Relaxed structures: C2/m NbAs2(20-1) on P63/mmc MoS2(0001)

4 cells of NbAs2(20-1) on 11 of MoS2(0001), with [132] along [5-4-10]; the film is strained by +4.8% and −1.9% in the plane and −0.4% along its normal. The learned potential PET-MAD placed the film on the substrate, for up to three pairs of terminations. DFT then relaxed up to 6 Å on each side of the interface, with the rest of the substrate held and the rest of the film rigid, and the same atoms of each slab alone.

The interface (48 As, 44 Mo, 24 Nb and 88 S atoms), relaxed in r2SCAN+rVV10:
204
Lattice="-1.5874 8.2483 0 -11.1117 -2.7494 0 0 0 50.4" pbc="T T F"
S -9.525 -1.832 7.111
S -11.113 0.918 7.111
S -7.938 0.918 7.111
S -4.763 0.918 7.111
S -1.589 0.918 7.111
S -9.525 3.667 7.111
S -6.351 3.667 7.111
S -3.176 3.667 7.111
S -7.938 6.417 7.111
S -4.763 6.417 7.111
S -1.589 6.417 7.111
Mo -11.114 -0.916 8.667
Mo -7.939 -0.916 8.667
Mo -4.764 -0.916 8.667
Mo -9.526 1.833 8.667
Mo -6.352 1.833 8.667
Mo -3.177 1.833 8.667
Mo -11.114 4.583 8.667
Mo -7.939 4.583 8.667
Mo -4.764 4.583 8.667
Mo -1.59 4.583 8.667
Mo -3.177 7.332 8.667
S -9.526 -1.831 10.223
S -11.114 0.918 10.223
S -7.939 0.918 10.223
S -4.764 0.918 10.223
S -1.589 0.918 10.223
S -9.526 3.668 10.223
S -6.352 3.668 10.223
S -3.177 3.668 10.223
S -7.939 6.417 10.223
S -4.764 6.417 10.223
S -1.589 6.417 10.223
S -11.112 -0.916 13.272
S -7.937 -0.917 13.272
S -4.762 -0.916 13.272
S -9.524 1.833 13.272
S -6.349 1.833 13.272
S -3.175 1.833 13.272
S -11.112 4.582 13.272
S -7.937 4.582 13.272
S -4.762 4.582 13.272
S -1.587 4.582 13.272
S -3.175 7.332 13.272
Mo -9.524 -1.833 14.828
Mo -11.112 0.916 14.828
Mo -7.937 0.916 14.828
Mo -4.762 0.916 14.828
Mo -1.587 0.916 14.828
Mo -9.524 3.666 14.828
Mo -6.349 3.666 14.828
Mo -3.175 3.666 14.828
Mo -7.937 6.415 14.828
Mo -4.762 6.415 14.828
Mo -1.587 6.415 14.828
S -11.112 -0.916 16.384
S -7.937 -0.917 16.384
S -4.762 -0.916 16.384
S -9.524 1.833 16.384
S -6.349 1.833 16.384
S -3.175 1.833 16.384
S -11.112 4.582 16.384
S -7.937 4.582 16.384
S -4.762 4.582 16.384
S -1.587 4.582 16.384
S -3.175 7.332 16.384
S -9.524 -1.833 19.473
S -11.112 0.916 19.473
S -7.937 0.916 19.473
S -4.762 0.916 19.473
S -1.587 0.916 19.473
S -9.524 3.666 19.473
S -6.349 3.666 19.473
S -3.175 3.666 19.473
S -7.937 6.415 19.473
S -4.762 6.415 19.473
S -1.587 6.415 19.473
Mo -11.112 -0.916 21.029
Mo -7.937 -0.917 21.029
Mo -4.762 -0.916 21.029
Mo -9.524 1.833 21.029
Mo -6.349 1.833 21.029
Mo -3.175 1.833 21.029
Mo -11.112 4.582 21.029
Mo -7.937 4.582 21.029
Mo -4.762 4.582 21.029
Mo -1.587 4.582 21.029
Mo -3.175 7.332 21.029
S -9.524 -1.833 22.585
S -11.112 0.916 22.585
S -7.937 0.916 22.585
S -4.762 0.916 22.585
S -1.587 0.916 22.585
S -9.524 3.666 22.585
S -6.349 3.666 22.585
S -3.175 3.666 22.585
S -7.937 6.415 22.585
S -4.762 6.415 22.585
S -1.587 6.415 22.585
S -11.092 -0.925 25.575
S -7.914 -0.916 25.601
S -4.744 -0.919 25.606
S -9.489 1.843 25.579
S -6.33 1.838 25.598
S -3.163 1.825 25.589
S -11.088 4.586 25.58
S -7.905 4.595 25.599
S -4.744 4.586 25.599
S -1.572 4.578 25.569
S -3.161 7.328 25.588
Mo -9.511 -1.838 27.142
Mo -11.085 0.917 27.112
Mo -1.565 0.911 27.14
Mo -9.504 3.678 27.136
Mo -3.154 3.662 27.137
Mo -1.564 6.414 27.128
Mo -7.916 0.92 27.151
Mo -4.751 0.917 27.152
Mo -6.323 3.668 27.156
Mo -7.919 6.418 27.163
Mo -4.734 6.415 27.159
S -11.097 -0.904 28.682
S -7.939 -0.916 28.71
S -4.738 -0.911 28.711
S -9.512 1.85 28.674
S -6.333 1.835 28.718
S -3.153 1.826 28.691
S -11.101 4.577 28.704
S -7.915 4.58 28.709
S -4.724 4.579 28.718
S -1.552 4.573 28.659
S -3.133 7.33 28.711
As -6.382 0.02 31.583
As -1.645 5.569 31.608
As -4.809 6.944 31.594
As -9.592 1.367 31.652
As -9.603 4.824 31.746
As -11.191 -2.064 31.757
As -3.253 2.114 31.831
As -6.44 3.472 31.793
Nb -8.831 -1.03 32.406
Nb -0.904 3.134 32.416
Nb -4.08 4.554 32.386
Nb -7.257 5.886 32.432
Nb -7.544 1.569 33.442
Nb -4.381 0.203 33.451
Nb -10.729 2.955 33.463
Nb -2.794 7.077 33.49
As -1.915 1.293 34.033
As -5.105 2.685 33.994
As -8.3 4.042 34.026
As -11.472 5.414 34.027
As -6.84 -0.876 34.293
As -10.001 0.486 34.274
As -2.066 4.629 34.287
As -5.255 6.01 34.292
As -4.546 -0.04 36.173
As -7.717 1.335 36.17
As -10.897 2.707 36.173
As -2.955 6.835 36.184
As -9.487 -2.202 36.414
As -1.55 1.922 36.414
As -4.724 3.297 36.414
As -7.899 4.672 36.414
Nb -7.026 -1.113 37.008
Nb -10.201 0.261 37.008
Nb -2.264 4.385 37.008
Nb -5.439 5.76 37.008
Nb -2.528 0.053 38.093
Nb -5.703 1.427 38.093
Nb -8.878 2.802 38.093
Nb -12.052 4.177 38.093
As -11.183 -1.608 38.686
As -3.246 2.516 38.686
As -6.421 3.891 38.686
As -9.596 5.265 38.686
As -5.029 -1.042 38.917
As -8.204 0.333 38.917
As -11.379 1.708 38.917
As -3.442 5.832 38.917
As -2.711 -0.152 40.781
As -5.886 1.223 40.781
As -9.061 2.598 40.781
As -12.235 3.973 40.781
As -10.821 -0.977 41.048
As -2.884 3.147 41.048
As -6.059 4.522 41.048
As -9.233 5.896 41.048
Nb -5.203 -1.257 41.628
Nb -8.378 0.118 41.628
Nb -11.552 1.492 41.628
Nb -3.615 5.616 41.628
Nb -0.731 -0.06 42.671
Nb -3.906 1.314 42.671
Nb -7.08 2.689 42.671
Nb -10.255 4.064 42.671
As -9.482 -1.756 43.269
As -1.546 2.368 43.269
As -4.72 3.743 43.269
As -7.895 5.118 43.269
As -6.342 0.304 43.477
As -9.516 1.679 43.477
As -1.58 5.803 43.477
As -4.754 7.178 43.477

The strained slab of C2/m NbAs2(20-1) alone (48 As and 24 Nb atoms), relaxed in r2SCAN+rVV10:
72
Lattice="-1.5874 8.2483 0 -11.1117 -2.7494 0 0 0 25.6" pbc="T T F"
As -6.407 0.06 6.82
As -9.582 1.435 6.82
As -1.645 5.559 6.82
As -4.82 6.934 6.82
As -11.194 -2.016 7.045
As -3.257 2.108 7.044
As -6.432 3.483 7.043
As -9.606 4.857 7.044
Nb -8.838 -0.958 7.671
Nb -0.901 3.166 7.671
Nb -4.076 4.54 7.671
Nb -7.251 5.915 7.671
Nb -4.39 0.211 8.709
Nb -7.565 1.586 8.709
Nb -10.74 2.961 8.709
Nb -2.803 7.085 8.709
As -1.943 1.308 9.257
As -5.118 2.682 9.257
As -8.292 4.057 9.257
As -11.467 5.432 9.257
As -6.84 -0.857 9.544
As -10.015 0.518 9.544
As -2.078 4.642 9.544
As -5.253 6.017 9.544
As -4.559 -0.024 11.427
As -7.733 1.351 11.427
As -10.908 2.725 11.427
As -2.971 6.849 11.427
As -9.503 -2.186 11.665
As -1.566 1.938 11.665
As -4.741 3.312 11.665
As -7.915 4.687 11.665
Nb -7.042 -1.098 12.259
Nb -10.217 0.277 12.259
Nb -2.28 4.401 12.259
Nb -5.455 5.776 12.259
Nb -2.544 0.068 13.344
Nb -5.719 1.443 13.344
Nb -8.894 2.817 13.344
Nb -12.068 4.192 13.344
As -11.199 -1.593 13.937
As -3.262 2.531 13.937
As -6.437 3.906 13.937
As -9.612 5.281 13.937
As -5.045 -1.026 14.168
As -8.22 0.348 14.168
As -11.395 1.723 14.168
As -3.458 5.847 14.168
As -2.727 -0.136 16.032
As -5.902 1.239 16.032
As -9.077 2.613 16.032
As -12.251 3.988 16.032
As -10.837 -0.962 16.299
As -2.9 3.162 16.299
As -6.075 4.537 16.299
As -9.249 5.912 16.299
Nb -5.219 -1.242 16.88
Nb -8.394 0.133 16.88
Nb -11.568 1.508 16.88
Nb -3.631 5.632 16.88
Nb -0.747 -0.045 17.923
Nb -3.922 1.33 17.923
Nb -7.097 2.704 17.923
Nb -10.271 4.079 17.923
As -9.498 -1.741 18.52
As -1.562 2.384 18.52
As -4.736 3.758 18.52
As -7.911 5.133 18.52
As -6.358 0.32 18.728
As -9.533 1.694 18.728
As -1.596 5.818 18.728
As -4.77 7.193 18.728
